Relaxed surfaces of MoSe2 (P63/mmc)

Miller indices refer to the conventional cell with roughly a = 3.3 Å, c = 13.5 Å. A slab's termination, or an adsorbate's site, needn't be the most stable one. Unless it was free, the lattice is the bulk crystal's, which may come from another functional.

A (0001) slab (2 Mo and 4 Se atoms), relaxed in r2SCAN+rVV10:
6
Lattice="3.2311 0 0 -1.6155 2.7982 0 0 0 24.1403" pbc="T T F"
Se 0 1.865 7.073
Mo 1.616 0.933 8.755
Se 0 1.865 10.44
Se 1.616 0.933 13.701
Mo 0 1.865 15.385
Se 1.616 0.933 17.067

A (0001) slab (4 Mo and 8 Se atoms), relaxed in r2SCAN+rVV10 with the first 6 atoms held:
12
Lattice="3.2311 0 0 -1.6155 2.7982 0 0 0 36.6396" pbc="T T F"
Se 1.616 0.933 13.54
Mo 0 1.865 15.195
Se 1.616 0.933 16.85
Se 0 1.865 19.789
Mo 1.616 0.933 21.445
Se 0 1.865 23.1
Se 0 1.865 6.933
Mo 1.616 0.933 8.615
Se 0 1.865 10.299
Se 1.616 0.933 26.341
Mo 0 1.865 28.025
Se 1.616 0.933 29.707
